Relaxed structures from a DFT study of the reaction BH3(g) + H* → BH2* + H2(g) (exchange with a surface group; the two bonds swap partners) at a surface Si atom at a step's edge on H-covered Si(001)-2×1 with unrebonded SB steps

They can include metastable forms and reference structures, such as a clean host or a free molecule. Learned potentials proposed many of the starting structures, and made any amorphous part.

A slab (BH103Si204), relaxed in r2SCAN+rVV10 with the first 128 atoms held:
308
Lattice="15.3748 0 0 0 30.7495 0 0 0 25" pbc="T T F"
H 1.922 0.789 6
H 5.766 0.789 6
H 9.609 0.789 6
H 13.453 0.789 6
H 1.922 3.055 6
H 5.766 3.055 6
H 9.609 3.055 6
H 13.453 3.055 6
H 1.922 4.633 6
H 5.766 4.633 6
H 9.609 4.633 6
H 13.453 4.633 6
H 1.922 6.899 6
H 5.766 6.899 6
H 9.609 6.899 6
H 13.453 6.899 6
H 1.922 8.476 6
H 5.766 8.476 6
H 9.609 8.476 6
H 13.453 8.476 6
H 1.922 10.742 6
H 5.766 10.742 6
H 9.609 10.742 6
H 13.453 10.742 6
H 1.922 12.32 6
H 5.766 12.32 6
H 9.609 12.32 6
H 13.453 12.32 6
H 1.922 14.586 6
H 5.766 14.586 6
H 9.609 14.586 6
H 13.453 14.586 6
H 1.922 16.164 6
H 5.766 16.164 6
H 9.609 16.164 6
H 13.453 16.164 6
H 1.922 18.43 6
H 5.766 18.43 6
H 9.609 18.43 6
H 13.453 18.43 6
H 1.922 20.007 6
H 5.766 20.007 6
H 9.609 20.007 6
H 13.453 20.007 6
H 1.922 22.273 6
H 5.766 22.273 6
H 9.609 22.273 6
H 13.453 22.273 6
H 1.922 23.851 6
H 5.766 23.851 6
H 9.609 23.851 6
H 13.453 23.851 6
H 1.922 26.117 6
H 5.766 26.117 6
H 9.609 26.117 6
H 13.453 26.117 6
H 1.922 27.695 6
H 5.766 27.695 6
H 9.609 27.695 6
H 13.453 27.695 6
H 1.922 29.961 6
H 5.766 29.961 6
H 9.609 29.961 6
H 13.453 29.961 6
Si 1.922 1.922 6.968
Si 5.766 1.922 6.968
Si 9.609 1.922 6.968
Si 13.453 1.922 6.968
Si 1.922 5.766 6.968
Si 5.766 5.766 6.968
Si 9.609 5.766 6.968
Si 13.453 5.766 6.968
Si 1.922 9.609 6.968
Si 5.766 9.609 6.968
Si 9.609 9.609 6.968
Si 13.453 9.609 6.968
Si 1.922 13.453 6.968
Si 5.766 13.453 6.968
Si 9.609 13.453 6.968
Si 13.453 13.453 6.968
Si 1.922 17.297 6.968
Si 5.766 17.297 6.968
Si 9.609 17.297 6.968
Si 13.453 17.297 6.968
Si 1.922 21.14 6.968
Si 5.766 21.14 6.968
Si 9.609 21.14 6.968
Si 13.453 21.14 6.968
Si 1.922 24.984 6.968
Si 5.766 24.984 6.968
Si 9.609 24.984 6.968
Si 13.453 24.984 6.968
Si 1.922 28.828 6.968
Si 5.766 28.828 6.968
Si 9.609 28.828 6.968
Si 13.453 28.828 6.968
Si 0 1.922 8.327
Si 3.844 1.922 8.327
Si 7.687 1.922 8.327
Si 11.531 1.922 8.327
Si 0 5.766 8.327
Si 3.844 5.766 8.327
Si 7.687 5.766 8.327
Si 11.531 5.766 8.327
Si 0 9.609 8.327
Si 3.844 9.609 8.327
Si 7.687 9.609 8.327
Si 11.531 9.609 8.327
Si 0 13.453 8.327
Si 3.844 13.453 8.327
Si 7.687 13.453 8.327
Si 11.531 13.453 8.327
Si 0 17.297 8.327
Si 3.844 17.297 8.327
Si 7.687 17.297 8.327
Si 11.531 17.297 8.327
Si 0 21.14 8.327
Si 3.844 21.14 8.327
Si 7.687 21.14 8.327
Si 11.531 21.14 8.327
Si 0 24.984 8.327
Si 3.844 24.984 8.327
Si 7.687 24.984 8.327
Si 11.531 24.984 8.327
Si 0 28.828 8.327
Si 3.844 28.828 8.327
Si 7.687 28.828 8.327
Si 11.531 28.828 8.327
Si 0 0.002 9.624
Si 3.844 0.002 9.624
Si 7.688 0.001 9.624
Si 11.531 0.002 9.624
Si 0.003 7.686 9.625
Si 3.847 7.686 9.625
Si 7.688 7.685 9.625
Si 11.535 7.685 9.622
Si 0.002 3.843 9.745
Si 3.842 3.842 9.743
Si 7.689 3.842 9.744
Si 11.534 3.842 9.742
Si 3.863 11.513 9.72
Si 7.671 11.513 9.716
Si 11.542 11.514 9.72
Si 15.357 11.513 9.715
Si 3.857 15.373 9.683
Si 7.667 15.372 9.686
Si 11.544 15.37 9.691
Si 15.35 15.372 9.685
Si 3.878 19.219 9.682
Si 7.654 19.219 9.682
Si 11.568 19.22 9.68
Si 15.343 19.219 9.681
Si 3.864 23.066 9.686
Si 7.668 23.066 9.686
Si 11.552 23.066 9.686
Si 15.356 23.066 9.686
Si 3.861 26.924 9.714
Si 7.67 26.924 9.714
Si 11.549 26.924 9.714
Si 15.358 26.924 9.714
Si 1.922 0.021 10.932
Si 5.766 0.005 10.932
Si 9.61 0.019 10.932
Si 13.453 0.007 10.932
Si 1.925 7.668 10.933
Si 5.768 7.681 10.936
Si 9.613 7.659 10.927
Si 13.455 7.68 10.932
Si 9.612 19.223 10.949
Si 1.916 15.331 10.992
Si 9.6 15.321 11.006
Si 1.923 19.22 10.954
Si 1.923 23.11 10.994
Si 9.61 23.112 10.992
Si 5.763 3.839 11.146
Si 9.614 3.836 11.146
Si 1.921 11.443 11.055
Si 9.602 11.441 11.065
Si 5.772 11.506 11.149
Si 13.451 11.516 11.141
Si 5.76 15.393 11.091
Si 13.448 15.385 11.101
Si 5.766 19.221 11.125
Si 13.456 19.223 11.122
Si 5.766 23.053 11.099
Si 13.454 23.054 11.099
Si 5.766 26.92 11.14
Si 13.454 26.92 11.139
Si 1.922 26.994 11.052
Si 9.61 26.995 11.051
Si 1.923 3.844 11.153
Si 13.455 3.843 11.15
Si 1.911 13.387 12.33
Si 1.923 17.288 12.268
Si 9.615 17.292 12.262
Si 1.923 21.152 12.268
Si 9.611 21.154 12.266
Si 1.923 25.055 12.334
Si 9.61 25.057 12.332
Si 1.922 1.831 12.416
Si 5.766 1.824 12.41
Si 9.61 1.829 12.415
Si 13.454 1.825 12.411
Si 9.618 5.844 12.405
Si 1.925 5.856 12.416
Si 5.764 5.853 12.404
Si 13.456 5.861 12.41
Si 1.928 9.487 12.403
Si 5.778 9.492 12.428
Si 9.611 9.473 12.399
Si 13.455 9.5 12.409
Si 9.575 13.376 12.364
Si 1.922 28.95 12.399
Si 5.766 28.934 12.408
Si 9.61 28.949 12.4
Si 13.454 28.935 12.407
Si 5.736 13.487 12.482
Si 13.443 13.48 12.497
Si 5.764 17.297 12.522
Si 13.458 17.3 12.516
Si 5.766 21.146 12.522
Si 13.455 21.146 12.52
Si 5.766 24.958 12.495
Si 13.454 24.958 12.495
Si 0 1.21 13.629
Si 3.845 1.21 13.628
Si 7.687 1.21 13.627
Si 11.533 1.21 13.628
Si 7.693 6.443 13.613
Si 0.002 6.476 13.628
Si 3.848 6.474 13.629
Si 11.534 6.471 13.626
Si 7.702 8.845 13.63
Si 0.004 8.888 13.624
Si 3.848 8.886 13.633
Si 11.533 8.883 13.624
Si 0.001 29.548 13.624
Si 3.844 29.548 13.624
Si 7.688 29.548 13.624
Si 11.531 29.548 13.624
Si 0.062 13.483 13.768
Si 3.754 13.477 13.771
Si 11.448 13.482 13.773
Si 7.693 13.583 13.799
Si 0.112 17.3 13.76
Si 3.732 17.296 13.764
Si 7.805 17.329 13.751
Si 11.428 17.312 13.753
Si 0.112 21.141 13.761
Si 3.734 21.14 13.762
Si 11.422 21.148 13.759
Si 7.8 21.155 13.759
Si 0.072 24.958 13.768
Si 3.774 24.958 13.768
Si 7.759 24.966 13.767
Si 11.462 24.962 13.766
H 8.017 12.14 14.504
H 0.084 12.265 14.638
H 3.724 12.254 14.629
H 0.089 26.176 14.639
H 3.757 26.175 14.64
H 7.776 26.188 14.632
H 11.445 26.181 14.635
H 11.441 12.277 14.661
H 3.848 1.738 15.025
H 7.685 1.739 15.024
H 11.534 1.738 15.025
H 15.372 1.738 15.025
H -0.001 5.947 15.024
H 3.851 5.94 15.024
H 7.692 5.912 15.008
H 11.534 5.94 15.021
H 7.745 9.32 15.038
H 0.009 9.417 15.02
H 3.834 9.413 15.028
H 11.522 9.413 15.019
H 6.313 11.304 14.98
Si 0.711 15.389 14.997
Si 3.122 15.386 15
Si 10.84 15.406 14.994
Si 8.438 15.452 15.013
Si 0.719 19.22 14.979
Si 3.126 19.219 14.979
Si 8.41 19.24 14.978
Si 10.817 19.228 14.977
Si 0.717 23.051 14.996
Si 3.128 23.051 14.997
Si 8.406 23.062 14.996
Si 10.817 23.057 14.996
H 0.008 29.018 15.019
H 3.836 29.018 15.019
H 7.696 29.019 15.019
H 11.524 29.018 15.019
B 7.057 12.142 15.404
H 6.506 13.221 15.507
H 7.751 11.919 16.356
H 0.172 15.411 16.388
H 3.659 15.403 16.392
H 11.376 15.425 16.387
H 7.882 15.45 16.396
H 0.182 19.22 16.372
H 3.662 19.219 16.373
H 7.87 19.226 16.37
H 11.354 19.223 16.369
H 0.181 23.032 16.389
H 3.664 23.032 16.389
H 7.869 23.037 16.388
H 11.354 23.036 16.388

A slab (BH103Si204), relaxed in r2SCAN+rVV10 with the first 128 atoms held:
308
Lattice="15.3748 0 0 0 30.7495 0 0 0 25" pbc="T T F"
H 1.922 0.789 6
H 5.766 0.789 6
H 9.609 0.789 6
H 13.453 0.789 6
H 1.922 3.055 6
H 5.766 3.055 6
H 9.609 3.055 6
H 13.453 3.055 6
H 1.922 4.633 6
H 5.766 4.633 6
H 9.609 4.633 6
H 13.453 4.633 6
H 1.922 6.899 6
H 5.766 6.899 6
H 9.609 6.899 6
H 13.453 6.899 6
H 1.922 8.476 6
H 5.766 8.476 6
H 9.609 8.476 6
H 13.453 8.476 6
H 1.922 10.742 6
H 5.766 10.742 6
H 9.609 10.742 6
H 13.453 10.742 6
H 1.922 12.32 6
H 5.766 12.32 6
H 9.609 12.32 6
H 13.453 12.32 6
H 1.922 14.586 6
H 5.766 14.586 6
H 9.609 14.586 6
H 13.453 14.586 6
H 1.922 16.164 6
H 5.766 16.164 6
H 9.609 16.164 6
H 13.453 16.164 6
H 1.922 18.43 6
H 5.766 18.43 6
H 9.609 18.43 6
H 13.453 18.43 6
H 1.922 20.007 6
H 5.766 20.007 6
H 9.609 20.007 6
H 13.453 20.007 6
H 1.922 22.273 6
H 5.766 22.273 6
H 9.609 22.273 6
H 13.453 22.273 6
H 1.922 23.851 6
H 5.766 23.851 6
H 9.609 23.851 6
H 13.453 23.851 6
H 1.922 26.117 6
H 5.766 26.117 6
H 9.609 26.117 6
H 13.453 26.117 6
H 1.922 27.695 6
H 5.766 27.695 6
H 9.609 27.695 6
H 13.453 27.695 6
H 1.922 29.961 6
H 5.766 29.961 6
H 9.609 29.961 6
H 13.453 29.961 6
Si 1.922 1.922 6.968
Si 5.766 1.922 6.968
Si 9.609 1.922 6.968
Si 13.453 1.922 6.968
Si 1.922 5.766 6.968
Si 5.766 5.766 6.968
Si 9.609 5.766 6.968
Si 13.453 5.766 6.968
Si 1.922 9.609 6.968
Si 5.766 9.609 6.968
Si 9.609 9.609 6.968
Si 13.453 9.609 6.968
Si 1.922 13.453 6.968
Si 5.766 13.453 6.968
Si 9.609 13.453 6.968
Si 13.453 13.453 6.968
Si 1.922 17.297 6.968
Si 5.766 17.297 6.968
Si 9.609 17.297 6.968
Si 13.453 17.297 6.968
Si 1.922 21.14 6.968
Si 5.766 21.14 6.968
Si 9.609 21.14 6.968
Si 13.453 21.14 6.968
Si 1.922 24.984 6.968
Si 5.766 24.984 6.968
Si 9.609 24.984 6.968
Si 13.453 24.984 6.968
Si 1.922 28.828 6.968
Si 5.766 28.828 6.968
Si 9.609 28.828 6.968
Si 13.453 28.828 6.968
Si 0 1.922 8.327
Si 3.844 1.922 8.327
Si 7.687 1.922 8.327
Si 11.531 1.922 8.327
Si 0 5.766 8.327
Si 3.844 5.766 8.327
Si 7.687 5.766 8.327
Si 11.531 5.766 8.327
Si 0 9.609 8.327
Si 3.844 9.609 8.327
Si 7.687 9.609 8.327
Si 11.531 9.609 8.327
Si 0 13.453 8.327
Si 3.844 13.453 8.327
Si 7.687 13.453 8.327
Si 11.531 13.453 8.327
Si 0 17.297 8.327
Si 3.844 17.297 8.327
Si 7.687 17.297 8.327
Si 11.531 17.297 8.327
Si 0 21.14 8.327
Si 3.844 21.14 8.327
Si 7.687 21.14 8.327
Si 11.531 21.14 8.327
Si 0 24.984 8.327
Si 3.844 24.984 8.327
Si 7.687 24.984 8.327
Si 11.531 24.984 8.327
Si 0 28.828 8.327
Si 3.844 28.828 8.327
Si 7.687 28.828 8.327
Si 11.531 28.828 8.327
Si 0 0.002 9.624
Si 3.843 0.001 9.624
Si 7.687 0.001 9.624
Si 11.531 0.001 9.624
Si 3.839 7.685 9.622
Si 7.686 7.684 9.624
Si 11.528 7.685 9.624
Si 15.372 7.686 9.625
Si -0.001 3.843 9.745
Si 3.838 3.841 9.741
Si 7.687 3.842 9.744
Si 11.532 3.842 9.742
Si 3.863 11.513 9.718
Si 7.672 11.513 9.718
Si 11.543 11.513 9.722
Si 15.356 11.514 9.717
Si 3.867 15.371 9.688
Si 7.673 15.37 9.689
Si 11.552 15.372 9.689
Si 15.36 15.373 9.684
Si 3.876 19.22 9.68
Si 7.654 19.22 9.681
Si 11.568 19.22 9.68
Si 15.341 19.219 9.682
Si 3.864 23.066 9.686
Si 7.667 23.066 9.686
Si 11.553 23.066 9.685
Si 15.356 23.066 9.686
Si 3.86 26.924 9.714
Si 7.67 26.924 9.714
Si 11.549 26.924 9.713
Si 15.358 26.924 9.714
Si 1.922 0.021 10.932
Si 5.765 0.004 10.932
Si 9.609 0.018 10.932
Si 13.453 0.007 10.932
Si 1.919 7.666 10.932
Si 5.761 7.672 10.926
Si 9.607 7.659 10.933
Si 13.449 7.683 10.933
Si 9.612 19.223 10.949
Si 1.926 15.328 10.996
Si 9.612 15.323 11.008
Si 1.922 19.22 10.953
Si 1.922 23.111 10.994
Si 9.611 23.113 10.991
Si 9.61 26.996 11.049
Si 5.759 3.833 11.141
Si 9.612 3.834 11.147
Si 1.923 11.441 11.055
Si 9.602 11.423 11.07
Si 5.771 11.508 11.147
Si 13.45 11.521 11.146
Si 5.773 15.389 11.103
Si 13.458 15.395 11.095
Si 5.763 19.226 11.12
Si 13.454 19.223 11.125
Si 5.765 23.055 11.099
Si 13.454 23.055 11.099
Si 5.765 26.921 11.139
Si 13.454 26.921 11.139
Si 1.922 26.995 11.052
Si 1.919 3.843 11.152
Si 13.452 3.844 11.15
Si 1.931 13.382 12.336
Si 1.922 17.289 12.268
Si 9.611 17.297 12.267
Si 1.923 21.152 12.268
Si 9.611 21.157 12.265
Si 1.923 25.056 12.334
Si 9.611 25.058 12.33
Si 1.921 1.831 12.416
Si 5.764 1.822 12.409
Si 9.609 1.827 12.415
Si 13.452 1.826 12.411
Si 5.753 5.845 12.396
Si 9.611 5.841 12.406
Si 1.917 5.855 12.415
Si 13.449 5.862 12.41
Si 1.918 9.485 12.402
Si 5.764 9.484 12.409
Si 9.594 9.464 12.418
Si 13.444 9.502 12.413
Si 9.64 13.366 12.352
Si 1.921 28.949 12.399
Si 5.765 28.934 12.408
Si 9.609 28.948 12.4
Si 13.453 28.936 12.407
Si 5.776 13.478 12.5
Si 13.461 13.497 12.49
Si 5.761 17.307 12.516
Si 13.454 17.301 12.522
Si 5.765 21.149 12.521
Si 13.455 21.148 12.521
Si 5.766 24.96 12.495
Si 13.455 24.96 12.494
Si -0.001 1.21 13.629
Si 3.844 1.209 13.628
Si 7.686 1.21 13.627
Si 11.532 1.209 13.628
Si 7.677 6.432 13.607
Si 3.842 6.469 13.625
Si 11.527 6.47 13.628
Si 15.369 6.476 13.628
Si 7.671 8.83 13.628
Si 3.839 8.881 13.624
Si 11.524 8.881 13.633
Si 15.369 8.888 13.625
Si 0 29.548 13.624
Si 3.843 29.547 13.624
Si 7.688 29.548 13.624
Si 11.531 29.548 13.624
Si 7.792 17.359 13.748
Si 0.077 13.485 13.766
Si 3.782 13.484 13.774
Si 11.488 13.489 13.79
Si 7.791 13.577 13.766
Si 0.112 17.301 13.762
Si 3.733 17.303 13.761
Si 11.421 17.311 13.762
Si 0.112 21.143 13.761
Si 3.733 21.144 13.761
Si 7.8 21.169 13.757
Si 11.422 21.152 13.759
Si 0.072 24.96 13.768
Si 3.774 24.96 13.768
Si 7.76 24.975 13.765
Si 11.462 24.966 13.765
H 0.084 12.267 14.637
H 3.766 12.267 14.646
H 7.406 12.274 14.646
H 0.089 26.178 14.639
H 3.756 26.178 14.639
H 7.777 26.202 14.623
H 11.444 26.186 14.632
H 9.107 11.208 14.732
H 11.542 12.277 14.657
H 3.848 1.738 15.025
H 7.683 1.739 15.023
H 11.533 1.738 15.025
H 15.371 1.738 15.025
H 3.848 5.938 15.02
H 7.673 5.899 15.002
H 11.531 5.934 15.022
H 15.367 5.947 15.024
H 7.641 9.291 15.04
H 0.005 9.416 15.02
H 3.837 9.41 15.019
H 11.519 9.409 15.028
Si 0.721 15.391 14.996
Si 3.133 15.393 14.998
Si 10.811 15.406 14.998
Si 8.398 15.475 14.992
Si 0.719 19.222 14.979
Si 3.126 19.223 14.979
Si 10.815 19.235 14.979
Si 8.409 19.26 14.979
Si 0.717 23.053 14.996
Si 3.128 23.054 14.996
Si 8.406 23.074 14.996
Si 10.816 23.062 14.995
H 0.007 29.018 15.019
H 3.835 29.017 15.019
H 7.695 29.019 15.019
H 11.524 29.017 15.019
B 8.491 12.013 15.369
H 9.118 12.998 15.677
H 7.803 11.621 16.275
H 0.186 15.407 16.389
H 3.67 15.414 16.39
H 7.839 15.433 16.373
H 11.332 15.431 16.395
H 0.182 19.221 16.372
H 3.664 19.221 16.372
H 7.866 19.242 16.37
H 11.352 19.232 16.372
H 0.181 23.034 16.389
H 3.665 23.034 16.389
H 7.867 23.045 16.387
H 11.353 23.04 16.387

A slab (BH101Si204), relaxed in r2SCAN+rVV10 with the first 128 atoms held:
306
Lattice="15.3748 0 0 0 30.7495 0 0 0 25" pbc="T T F"
H 1.922 0.789 6
H 5.766 0.789 6
H 9.609 0.789 6
H 13.453 0.789 6
H 1.922 3.055 6
H 5.766 3.055 6
H 9.609 3.055 6
H 13.453 3.055 6
H 1.922 4.633 6
H 5.766 4.633 6
H 9.609 4.633 6
H 13.453 4.633 6
H 1.922 6.899 6
H 5.766 6.899 6
H 9.609 6.899 6
H 13.453 6.899 6
H 1.922 8.476 6
H 5.766 8.476 6
H 9.609 8.476 6
H 13.453 8.476 6
H 1.922 10.742 6
H 5.766 10.742 6
H 9.609 10.742 6
H 13.453 10.742 6
H 1.922 12.32 6
H 5.766 12.32 6
H 9.609 12.32 6
H 13.453 12.32 6
H 1.922 14.586 6
H 5.766 14.586 6
H 9.609 14.586 6
H 13.453 14.586 6
H 1.922 16.164 6
H 5.766 16.164 6
H 9.609 16.164 6
H 13.453 16.164 6
H 1.922 18.43 6
H 5.766 18.43 6
H 9.609 18.43 6
H 13.453 18.43 6
H 1.922 20.007 6
H 5.766 20.007 6
H 9.609 20.007 6
H 13.453 20.007 6
H 1.922 22.273 6
H 5.766 22.273 6
H 9.609 22.273 6
H 13.453 22.273 6
H 1.922 23.851 6
H 5.766 23.851 6
H 9.609 23.851 6
H 13.453 23.851 6
H 1.922 26.117 6
H 5.766 26.117 6
H 9.609 26.117 6
H 13.453 26.117 6
H 1.922 27.695 6
H 5.766 27.695 6
H 9.609 27.695 6
H 13.453 27.695 6
H 1.922 29.961 6
H 5.766 29.961 6
H 9.609 29.961 6
H 13.453 29.961 6
Si 1.922 1.922 6.968
Si 5.766 1.922 6.968
Si 9.609 1.922 6.968
Si 13.453 1.922 6.968
Si 1.922 5.766 6.968
Si 5.766 5.766 6.968
Si 9.609 5.766 6.968
Si 13.453 5.766 6.968
Si 1.922 9.609 6.968
Si 5.766 9.609 6.968
Si 9.609 9.609 6.968
Si 13.453 9.609 6.968
Si 1.922 13.453 6.968
Si 5.766 13.453 6.968
Si 9.609 13.453 6.968
Si 13.453 13.453 6.968
Si 1.922 17.297 6.968
Si 5.766 17.297 6.968
Si 9.609 17.297 6.968
Si 13.453 17.297 6.968
Si 1.922 21.14 6.968
Si 5.766 21.14 6.968
Si 9.609 21.14 6.968
Si 13.453 21.14 6.968
Si 1.922 24.984 6.968
Si 5.766 24.984 6.968
Si 9.609 24.984 6.968
Si 13.453 24.984 6.968
Si 1.922 28.828 6.968
Si 5.766 28.828 6.968
Si 9.609 28.828 6.968
Si 13.453 28.828 6.968
Si 0 1.922 8.327
Si 3.844 1.922 8.327
Si 7.687 1.922 8.327
Si 11.531 1.922 8.327
Si 0 5.766 8.327
Si 3.844 5.766 8.327
Si 7.687 5.766 8.327
Si 11.531 5.766 8.327
Si 0 9.609 8.327
Si 3.844 9.609 8.327
Si 7.687 9.609 8.327
Si 11.531 9.609 8.327
Si 0 13.453 8.327
Si 3.844 13.453 8.327
Si 7.687 13.453 8.327
Si 11.531 13.453 8.327
Si 0 17.297 8.327
Si 3.844 17.297 8.327
Si 7.687 17.297 8.327
Si 11.531 17.297 8.327
Si 0 21.14 8.327
Si 3.844 21.14 8.327
Si 7.687 21.14 8.327
Si 11.531 21.14 8.327
Si 0 24.984 8.327
Si 3.844 24.984 8.327
Si 7.687 24.984 8.327
Si 11.531 24.984 8.327
Si 0 28.828 8.327
Si 3.844 28.828 8.327
Si 7.687 28.828 8.327
Si 11.531 28.828 8.327
Si 0 0.002 9.624
Si 3.844 0.002 9.624
Si 7.687 0.002 9.624
Si 11.531 0.002 9.624
Si 0 7.686 9.624
Si 3.844 7.686 9.625
Si 7.688 7.686 9.625
Si 11.531 7.686 9.625
Si 0.001 3.844 9.746
Si 3.844 3.844 9.746
Si 7.688 3.844 9.746
Si 11.53 3.844 9.746
Si 3.859 11.513 9.712
Si 7.671 11.515 9.716
Si 11.549 11.514 9.714
Si 15.359 11.513 9.714
Si 3.86 15.373 9.682
Si 7.669 15.37 9.687
Si 11.553 15.372 9.685
Si 15.356 15.372 9.686
Si 3.878 19.218 9.682
Si 7.653 19.218 9.682
Si 11.564 19.218 9.683
Si 15.341 19.218 9.682
Si 3.863 23.065 9.687
Si 7.667 23.065 9.687
Si 11.551 23.065 9.687
Si 15.354 23.065 9.687
Si 3.861 26.923 9.715
Si 7.67 26.923 9.715
Si 11.548 26.923 9.715
Si 15.357 26.923 9.715
Si 1.922 0.021 10.932
Si 5.766 0.007 10.933
Si 9.609 0.021 10.932
Si 13.453 0.006 10.932
Si 1.922 7.667 10.932
Si 5.766 7.684 10.934
Si 9.609 7.669 10.933
Si 13.453 7.681 10.933
Si 1.922 15.327 10.995
Si 9.614 15.321 10.994
Si 1.922 19.218 10.953
Si 9.608 19.214 10.955
Si 1.921 23.109 10.995
Si 9.609 23.107 10.996
Si 1.922 11.443 11.052
Si 9.611 11.447 11.055
Si 5.762 11.52 11.137
Si 13.455 11.517 11.138
Si 5.76 15.386 11.09
Si 13.455 15.386 11.098
Si 5.765 19.217 11.125
Si 13.453 19.218 11.124
Si 5.765 23.05 11.1
Si 13.452 23.05 11.101
Si 5.766 26.918 11.141
Si 13.452 26.918 11.141
Si 1.922 26.993 11.053
Si 9.609 26.993 11.053
Si 1.922 3.844 11.154
Si 5.766 3.846 11.152
Si 9.608 3.846 11.155
Si 13.453 3.844 11.151
Si 1.925 13.383 12.335
Si 9.633 13.385 12.346
Si 1.921 17.286 12.268
Si 9.61 17.279 12.268
Si 1.921 21.15 12.268
Si 9.608 21.146 12.268
Si 1.921 25.054 12.335
Si 9.609 25.053 12.336
Si 1.922 1.831 12.416
Si 5.766 1.826 12.412
Si 9.609 1.832 12.416
Si 13.453 1.826 12.411
Si 1.922 5.857 12.417
Si 5.767 5.865 12.414
Si 9.608 5.86 12.419
Si 13.453 5.862 12.412
Si 1.922 9.488 12.399
Si 5.765 9.507 12.408
Si 9.61 9.491 12.401
Si 13.453 9.502 12.408
Si 1.922 28.949 12.399
Si 5.766 28.935 12.408
Si 9.609 28.95 12.399
Si 13.453 28.935 12.408
Si 5.749 13.488 12.486
Si 13.46 13.48 12.491
Si 5.76 17.289 12.518
Si 13.455 17.294 12.52
Si 5.765 21.14 12.522
Si 13.452 21.141 12.522
Si 5.765 24.954 12.496
Si 13.452 24.955 12.497
Si -0.001 1.21 13.629
Si 3.845 1.21 13.628
Si 7.687 1.21 13.629
Si 11.532 1.21 13.629
Si -0.001 6.478 13.629
Si 3.845 6.479 13.63
Si 7.686 6.485 13.633
Si 11.532 6.479 13.63
Si 0.001 8.889 13.624
Si 3.843 8.891 13.625
Si 7.687 8.9 13.626
Si 11.531 8.891 13.626
Si 0 29.548 13.624
Si 3.843 29.548 13.624
Si 7.688 29.548 13.624
Si 11.53 29.548 13.624
Si 7.748 13.42 13.726
Si 0.074 13.479 13.767
Si 3.771 13.477 13.776
Si 11.482 13.468 13.779
Si 0.111 17.296 13.761
Si 3.731 17.295 13.762
Si 7.792 17.283 13.756
Si 11.424 17.292 13.759
Si 0.11 21.138 13.761
Si 3.732 21.138 13.761
Si 7.797 21.129 13.761
Si 11.419 21.133 13.762
Si 0.07 24.956 13.769
Si 3.772 24.956 13.769
Si 7.758 24.95 13.77
Si 11.459 24.952 13.77
H 11.478 12.248 14.643
H 0.089 12.262 14.638
H 3.757 12.257 14.641
H 0.087 26.173 14.641
H 3.756 26.172 14.641
H 7.774 26.164 14.646
H 11.443 26.168 14.644
H 3.847 1.738 15.025
H 7.684 1.738 15.026
H 11.535 1.738 15.025
H 15.371 1.739 15.025
H 15.372 5.949 15.025
H 3.847 5.951 15.026
H 7.684 5.957 15.029
H 11.534 5.951 15.026
H 0.008 9.419 15.019
H 3.836 9.421 15.02
H 7.694 9.436 15.02
H 11.524 9.421 15.021
Si 0.716 15.386 14.997
Si 3.127 15.386 15
Si 8.432 15.371 14.984
Si 10.833 15.378 14.995
Si 0.718 19.217 14.979
Si 3.125 19.217 14.979
Si 8.403 19.203 14.978
Si 10.811 19.21 14.979
Si 0.716 23.048 14.996
Si 3.127 23.048 14.996
Si 8.403 23.04 14.996
Si 10.814 23.044 14.996
H 0.008 29.018 15.019
H 3.836 29.019 15.019
H 7.695 29.018 15.019
H 11.523 29.019 15.019
B 7.842 12.792 15.56
H 8.904 12.591 16.074
H 6.848 12.749 16.222
H 0.176 15.404 16.388
H 3.663 15.408 16.393
H 7.901 15.409 16.381
H 11.353 15.406 16.393
H 0.182 19.217 16.372
H 3.662 19.217 16.372
H 7.866 19.206 16.372
H 11.346 19.211 16.373
H 0.18 23.03 16.389
H 3.663 23.03 16.389
H 7.867 23.025 16.389
H 11.35 23.026 16.389
